Relaxed surfaces of H2Si5Ge2 (Aem2)

Miller indices refer to the conventional cell with roughly a = 16.4 Å, b = 3.9 Å, c = 35.1 Å. A slab's termination, or an adsorbate's site, needn't be the most stable one. Unless it was free, the lattice is the bulk crystal's, which may come from another functional.

A (001) slab (12 Ge, 12 H and 30 Si atoms), relaxed in r2SCAN+D4 with the first 24 atoms held:
54
Lattice="3.8849 0 0 0 16.4348 0 0 0 29.8543" pbc="T T F"
Si 0.971 0.668 11.941
Si 2.914 4.806 11.912
Si 0.971 6.132 11.938
Si 2.914 10.302 11.938
Si 0.971 11.629 11.912
Si 2.914 15.767 11.941
Ge 0.971 2.024 13.906
Ge 2.914 3.472 13.9
Ge 0.971 7.494 13.9
Ge 2.914 8.941 13.9
Ge 0.971 12.963 13.9
Ge 2.914 14.411 13.906
Si 0.971 0.668 15.872
Si 2.914 4.82 15.879
Si 0.971 6.155 15.881
Si 2.914 10.28 15.881
Si 0.971 11.614 15.879
Si 2.914 15.767 15.872
Si 0.971 2.078 17.745
Si 2.914 14.357 17.745
Si 2.914 3.412 17.758
Si 0.971 7.548 17.774
Si 2.914 8.887 17.774
Si 0.971 13.022 17.758
H 0.971 1.537 6.923
H 2.914 14.898 6.923
Si 0.971 0.663 8.136
Si 2.914 15.772 8.136
H 2.914 4.214 8.812
H 0.971 12.221 8.812
Si 0.971 2.042 10.038
Si 2.914 14.393 10.038
Si 2.914 3.375 10.05
Si 0.971 13.06 10.05
H 0.971 7.03 10.743
H 2.914 9.405 10.743
Ge 0.971 0.724 19.717
Ge 2.914 4.75 19.74
Ge 0.971 6.196 19.744
Ge 2.914 10.239 19.744
Ge 0.971 11.685 19.74
Ge 2.914 15.711 19.717
Si 0.971 2.068 21.689
Si 2.914 3.385 21.697
Si 0.971 7.559 21.703
Si 2.914 8.876 21.703
Si 0.971 13.05 21.697
Si 2.914 14.366 21.689
H 0.971 1.157 22.872
H 2.914 4.287 22.888
H 0.971 6.658 22.894
H 2.914 9.777 22.894
H 0.971 12.148 22.888
H 2.914 15.278 22.872

A (100) slab (12 Ge, 12 H and 30 Si atoms), relaxed in r2SCAN+D4:
54
Lattice="3.8849 0 0 -1.9424 17.4185 0 0 0 29.0144" pbc="T T F"
Ge -0.318 9.744 7.076
Si -0.103 6.015 7.227
H -1.087 12.857 7.523
Si -0.024 2.003 7.827
Ge 2.802 4.079 8.185
Si 2.797 7.82 8.307
Si -1.131 11.617 8.357
H 2.923 1.364 8.844
Ge 0.947 3.899 9.722
Si 0.883 7.764 9.678
Si 0.826 11.675 9.705
H 0.835 14.795 10.259
H 0.955 0.651 10.35
Si 0.945 1.921 11.127
Si 0.815 5.872 11.084
Ge 0.839 9.717 11.064
Si 0.834 13.567 11.111
Si 2.881 1.991 12.442
Si 2.766 5.895 12.417
Si -1.107 13.584 12.448
Ge 2.78 9.721 12.506
H -1.111 16.678 12.954
H 2.882 0.829 13.384
Ge 2.83 3.949 13.785
Si 2.777 7.751 13.842
Si -1.104 11.7 13.84
Si -1.109 15.477 13.842
Ge 0.888 3.949 15.229
Si 0.834 7.751 15.173
Si 0.838 11.7 15.174
Si 0.833 15.477 15.172
H 0.939 0.829 15.631
H 0.831 16.678 16.06
Ge 0.838 9.721 16.508
Si 0.939 1.991 16.572
Si 0.824 5.895 16.598
Si 0.835 13.584 16.566
Si 2.887 1.921 17.888
Si 2.758 5.872 17.931
Si -1.109 13.567 17.903
Ge 2.781 9.717 17.95
H 2.898 0.651 18.664
H -1.107 14.795 18.755
Ge 2.889 3.899 19.292
Si 2.825 7.764 19.336
Si -1.117 11.675 19.309
H 0.981 1.364 20.17
Si 0.855 7.82 20.707
Si 0.812 11.617 20.658
Ge 0.86 4.079 20.829
Si 1.918 2.003 21.188
H 0.855 12.857 21.491
Si 1.84 6.015 21.787
Ge 1.625 9.744 21.939

A (102) slab (12 Ge, 12 H and 30 Si atoms), relaxed in r2SCAN+D4 with the first 29 atoms held:
54
Lattice="3.8849 0 0 -1.9424 23.948 0 0 0 30.4611" pbc="T T F"
Ge 0.971 4.721 11.705
Si 0.971 2.356 12.082
Si 2.914 8.07 12.4
Ge 2.914 5.711 12.762
Si 0.971 11.311 13.066
Si -0.971 19.28 13.132
H -0.971 17.794 13.291
Si 0.971 8.987 13.371
Ge 0.971 22.548 13.739
H -0.971 13.699 13.798
Si -0.971 12.223 14.041
Si 0.971 20.186 14.092
Si 0.971 1.956 14.396
Ge -0.971 23.543 14.797
Si 2.914 5.211 15.098
Si 2.914 2.881 15.358
H 0.971 19.941 15.567
Ge 0.971 8.489 15.706
Si 0.971 6.128 16.069
Si 2.914 11.847 16.361
Ge 2.914 9.486 16.756
Si -0.971 23.061 17.142
H 0.971 14.225 17.179
Si 0.971 12.739 17.344
H -0.971 21.576 17.308
Ge 2.914 2.386 17.688
Si 2.914 0.038 18.082
Si 0.971 5.733 18.38
Ge 0.971 3.377 18.74
H 0.971 7.469 7.647
H 2.914 2.647 7.767
H 2.914 10.838 8.295
Si 2.914 3.3 9.109
Si 0.971 7.077 9.091
Si 0.971 4.679 9.358
Si 2.914 10.45 9.739
Si 2.914 8.103 10.038
H 0.971 12.854 10.261
Si 0.971 11.423 10.696
Si 2.914 1.632 10.982
Si 0.971 23.126 11.305
Si 2.914 8.914 18.98
Si 2.914 6.657 19.282
H 0.971 23.792 19.565
Ge 0.971 12.185 19.838
Si 0.971 9.728 19.911
Si 0.971 3.454 21.165
H 0.971 2.076 21.75
Ge 2.914 6.856 21.666
Ge -0.971 12.43 21.816
Si 2.914 4.474 22.088
Si 0.971 10.724 22.095
Ge 0.971 8.293 22.226
H 2.914 4.135 23.544

A (104) slab (24 Ge, 24 H and 60 Si atoms), relaxed in r2SCAN+D4 with the first 48 atoms held:
108
Lattice="3.8849 0 0 -1.9424 37.1996 0 0 0 29.0398" pbc="T T F"
Ge 2.914 12.473 10.996
Si 0.971 4.609 11.18
Si 0.971 9.084 11.442
Ge 2.914 1.217 11.601
H 0.971 31.681 11.646
Si 2.914 5.782 11.817
H -0.971 25.202 11.977
Si 0.971 22.705 12.05
Si -0.971 35.142 12.135
Ge 0.971 2.493 12.277
Si -0.971 19.422 12.461
Si -0.971 23.882 12.681
Si 0.971 36.319 12.728
H -0.971 33.789 12.769
Ge 0.971 16.027 12.88
Si 0.971 20.602 13.087
Si 2.914 12.729 13.374
Ge 2.914 17.304 13.563
Si 0.971 9.428 13.767
Si 0.971 13.909 13.997
Ge 2.914 6.023 14.199
H 0.971 36.627 14.189
Si 2.914 10.612 14.394
Si 0.971 2.738 14.645
Ge 0.971 7.307 14.877
Si -0.971 24.272 14.999
H 0.971 26.786 15.009
H 0.971 1.357 15.211
Si 2.914 3.89 15.287
H -0.971 35.488 15.327
Ge 0.971 20.88 15.458
Si 0.971 25.432 15.643
H 0.971 32.28 15.728
Si 2.914 17.581 15.935
Ge -0.971 22.163 16.131
H -0.971 28.882 16.12
Si 0.971 14.273 16.317
Si 0.971 18.762 16.561
H 2.914 1.055 16.793
H 2.914 4.125 16.763
Ge 2.914 10.884 16.773
Si -0.971 35.728 16.8
Si 2.914 15.458 16.93
Si 0.971 7.594 17.248
Si 0.971 32.439 17.215
Ge 0.971 12.166 17.455
H 0.971 6.238 17.876
Si 2.914 8.761 17.866
H 0.971 12.155 7.284
Ge 0.971 6.229 7.363
H -0.972 21.004 7.623
Ge -0.979 28.841 7.633
Si 2.914 9.595 7.797
Si 0.971 10.828 7.96
H 0.971 17.741 8.04
Si -0.981 26.113 8.207
Si -0.972 36.905 8.263
Ge 2.914 7.335 8.422
H 2.914 14.357 8.435
Si 0.962 27.547 8.697
Si 2.914 2.976 8.827
Si 0.971 4.265 8.833
Si -0.972 21.228 9.1
H 0.97 23.745 9.066
Si 2.913 0.709 9.194
Si 0.971 17.927 9.523
Si 0.971 22.4 9.721
H -0.982 26.149 9.74
Ge 0.97 33.536 9.656
Ge -0.972 34.951 9.682
Si -0.975 29.964 9.823
Si 2.914 14.6 9.91
Si -0.971 19.113 10.134
H 0.963 27.745 10.177
Si 0.968 31.24 10.214
Ge 0.971 11.186 10.356
Si 0.971 15.788 10.5
Si 2.914 7.907 10.792
H -0.976 29.091 11.038
Si 0.971 36.894 17.403
Si -0.971 29.129 17.596
Si -0.971 33.614 17.872
Ge 0.971 25.69 17.999
Si 0.971 30.303 18.211
Si -0.971 22.471 18.435
Ge -0.971 26.995 18.682
Si 0.971 19.319 18.942
H 0.971 2.106 19.025
Si 0.971 23.595 19.09
H 2.914 9.009 19.34
Ge 2.914 15.778 19.331
Si -0.971 20.491 19.657
Si 0.971 12.492 19.817
Ge 0.971 17.096 19.805
Si 0.971 37.04 19.755
Si 0.971 1.049 20.094
Si -0.971 33.564 20.277
Si 0.971 34.814 20.329
Si 2.914 13.658 20.43
H 0.971 11.149 20.47
Ge 0.971 30.414 20.598
Si 0.971 28.069 21.082
Si -0.971 26.755 21.161
Si 0.971 23.446 21.412
Ge -0.971 31.614 21.779
H 2.914 13.912 21.901
Ge -0.971 21.683 21.924
Si -0.971 24.622 22.347

A (104) slab (24 Ge, 24 H and 60 Si atoms), relaxed in r2SCAN+D4 with the first 48 atoms held:
108
Lattice="3.8849 0 0 -1.9424 37.1996 0 0 0 29.0398" pbc="T T F"
Ge 2.914 12.473 10.996
Si 0.971 4.609 11.18
Si 0.971 9.084 11.442
Ge 2.914 1.217 11.601
H 0.971 31.681 11.646
Si 2.914 5.782 11.817
H -0.971 25.202 11.977
Si 0.971 22.705 12.05
Si -0.971 35.142 12.135
Ge 0.971 2.493 12.277
Si -0.971 19.422 12.461
Si -0.971 23.882 12.681
Si 0.971 36.319 12.728
H -0.971 33.789 12.769
Ge 0.971 16.027 12.88
Si 0.971 20.602 13.087
Si 2.914 12.729 13.374
Ge 2.914 17.304 13.563
Si 0.971 9.428 13.767
Si 0.971 13.909 13.997
Ge 2.914 6.023 14.199
H 0.971 36.627 14.189
Si 2.914 10.612 14.394
Si 0.971 2.738 14.645
Ge 0.971 7.307 14.877
Si -0.971 24.272 14.999
H 0.971 26.786 15.009
H 0.971 1.357 15.211
Si 2.914 3.89 15.287
H -0.971 35.488 15.327
Ge 0.971 20.88 15.458
Si 0.971 25.432 15.643
H 0.971 32.28 15.728
Si 2.914 17.581 15.935
Ge -0.971 22.163 16.131
H -0.971 28.882 16.12
Si 0.971 14.273 16.317
Si 0.971 18.762 16.561
H 2.914 1.055 16.793
H 2.914 4.125 16.763
Ge 2.914 10.884 16.773
Si -0.971 35.728 16.8
Si 2.914 15.458 16.93
Si 0.971 7.594 17.248
Si 0.971 32.439 17.215
Ge 0.971 12.166 17.455
H 0.971 6.238 17.876
Si 2.914 8.761 17.866
Ge 0.971 6.244 7.348
H 0.971 12.177 7.284
H -0.971 21.007 7.62
Ge -0.971 28.843 7.639
Si 2.914 9.611 7.772
Si 0.971 10.843 7.948
H 0.971 17.744 8.037
Si -0.973 26.128 8.186
Si -0.972 36.922 8.253
Ge 2.914 7.355 8.422
H 2.914 14.357 8.433
Si 0.971 27.558 8.737
Si 2.913 2.99 8.819
Si 0.971 4.284 8.826
Si -0.971 21.229 9.097
H 0.972 23.747 9.065
Si 2.913 0.725 9.194
Si 0.971 17.927 9.521
Ge 0.97 33.568 9.63
Si 0.971 22.402 9.721
H -0.971 26.172 9.724
Ge -0.972 34.974 9.676
Si -0.972 29.99 9.826
Si 2.914 14.6 9.908
Si -0.971 19.114 10.133
H 0.971 27.751 10.217
Si 0.971 31.273 10.209
Ge 0.971 11.184 10.35
Si 0.971 15.789 10.5
Si 2.914 7.904 10.793
H -0.972 29.119 11.042
Si 0.971 36.894 17.403
Si -0.971 29.148 17.591
Si -0.971 33.616 17.872
Ge 0.971 25.706 18.002
Si 0.971 30.305 18.217
Si -0.971 22.459 18.444
Ge -0.971 27.007 18.667
Si 0.971 19.273 18.939
H 0.971 2.123 19.119
Si 0.971 23.6 19.079
H 2.914 9.009 19.34
Ge 2.914 15.783 19.333
Si -0.971 20.456 19.633
Si 0.971 12.488 19.818
Si 0.971 37.052 19.76
Ge 0.971 17.082 19.895
Si 0.971 1.05 20.175
Si -0.971 33.552 20.293
Si 0.971 34.815 20.311
Si 2.914 13.658 20.424
H 0.971 11.139 20.46
Ge 0.971 30.456 20.61
Si -0.971 26.808 21.143
Si 0.971 28.109 21.089
Si 0.971 23.392 21.42
Ge -0.971 31.567 21.744
H 2.914 13.906 21.896
Ge -0.971 21.579 21.908
Si -0.971 24.624 22.205
